Relaxed surfaces of MgTeO4 (P2/c)

Miller indices refer to the conventional cell with roughly a = 4.7 Å, b = 5.7 Å, c = 4.9 Å, beta = 90.5°. A slab's termination, or an adsorbate's site, needn't be the most stable one. Unless it was free, the lattice is the bulk crystal's, which may come from another functional.

A (11-1) slab (8 Mg, 32 O and 8 Te atoms), relaxed in r2SCAN+rVV10:
48
Lattice="6.6824 0 0 -3.0847 6.5901 0 0 0 25.5509" pbc="T T F"
O -0.513 4.76 7.216
O 2.158 4.782 7.311
O 4.39 2.669 7.549
Mg 2.482 2.808 8.026
O 2.67 0.585 8.125
O 0.496 2.253 8.133
Te 0.909 5.836 8.157
Te -0.937 3.412 8.493
Mg 0.678 0.241 8.655
O 5.328 0.254 8.983
O 4.422 4.824 9.27
O 0.394 4.636 9.567
O 2.646 2.898 10.122
O 5.314 2.749 10.321
O 0.834 0.817 10.586
Mg 5.521 0.76 10.993
Te 3.996 4.121 11.025
O 3.536 0.409 11.186
O 2.625 5.311 11.354
Te 2.193 1.617 11.538
Mg 0.647 4.957 11.597
O -1.334 4.909 11.989
O 0.849 2.954 12.244
O 3.526 2.821 12.445
O 5.728 1.029 13.105
O 1.723 0.896 13.307
O 0.821 5.532 13.562
Te 0.379 2.233 14.013
Mg -1.16 5.483 13.953
O 3.544 5.13 14.197
O -0.964 3.442 14.365
Te 2.173 6.319 14.525
Mg 3.734 3.09 14.558
O 1.738 3.033 14.965
O 3.94 1.101 15.23
O -0.075 0.953 15.429
O -0.907 5.805 15.984
O 1.748 5.617 16.281
O 3.926 3.596 16.568
Mg 1.894 3.609 16.896
Te 3.509 0.439 17.058
O 2.076 1.598 17.418
O -0.098 3.266 17.426
Te -1.422 4.604 17.394
Mg 0.09 1.043 17.525
O 4.864 1.182 18.002
O 4.011 5.658 18.24
O 0 5.681 18.335

A (10-1) slab (6 Mg, 24 O and 6 Te atoms), relaxed in r2SCAN+rVV10:
36
Lattice="5.5796 0 0 0 6.6824 0 0 0 23.8171" pbc="T T F"
O 1.979 3.898 6.963
O 5.077 1.408 7.5
O 5.049 4.1 7.481
O 2.133 1.206 7.698
Te 0.871 2.605 7.666
Mg 1.862 5.819 7.684
O 3.466 5.847 8.829
Mg 3.701 1.166 9.069
O 0.564 5.838 9.19
Te 4.638 4.487 9.282
O 0.625 3.147 9.512
O 3.451 3.113 9.613
O 2.129 0.953 10.61
O 4.99 0.942 10.892
Mg 1.974 2.918 11.053
Te 0.936 6.303 11.053
O 4.961 4.973 11.158
O 2.102 4.923 11.39
O 3.478 2.785 12.427
O 0.619 2.736 12.659
Te 4.644 1.405 12.765
Mg 3.605 4.79 12.764
O 0.589 0.084 12.925
O 3.451 0.073 13.207
O 2.129 4.595 14.204
O 4.955 4.561 14.306
Te 0.942 3.221 14.535
O 5.016 1.87 14.627
Mg 1.879 6.542 14.748
O 2.113 1.861 14.989
Mg 3.717 1.889 16.134
O 3.447 6.502 16.119
Te 4.709 5.103 16.151
O 0.531 3.608 16.336
O 0.503 6.3 16.317
O 3.6 3.81 16.854

A (110) slab (6 Mg, 24 O and 6 Te atoms), relaxed in r2SCAN+rVV10:
36
Lattice="5.0239 0 0 0.2387 7.2724 0 0 0 26.0458" pbc="T T F"
O 3.381 6.268 7.094
O 0.449 0.256 8.256
Te 4.103 6.514 8.692
O 2.976 1.141 9.01
O 4.8 4.765 8.976
Mg 4.021 2.879 9.104
O 0.735 2.443 9.788
O 2.442 6.138 9.82
Te 1.329 0.668 9.96
Mg 1.352 4.407 10.136
O 4.934 7.019 10.558
O 3.055 3.479 10.733
O 1.977 0.827 11.699
O 0.377 4.504 11.884
Mg 3.656 0.003 12.426
Te 3.763 3.56 12.432
O 4.507 1.891 12.558
O 2.902 5.384 12.618
O 2.122 3.178 13.428
O 0.517 6.671 13.488
Mg 1.129 1.287 13.62
Te 1.261 5.002 13.613
O 4.647 4.058 14.162
O 2.808 0.463 14.347
O 1.969 5.082 15.313
O 0.09 1.543 15.487
Mg 3.672 4.155 15.91
Te 3.456 0.621 16.086
O 2.582 2.424 16.226
O 4.289 6.119 16.257
Mg 1.003 5.683 16.942
O 1.809 0.149 17.035
O 0.224 3.797 17.07
Te 0.921 2.048 17.354
O 4.336 1.033 17.789
O 1.643 2.294 18.952
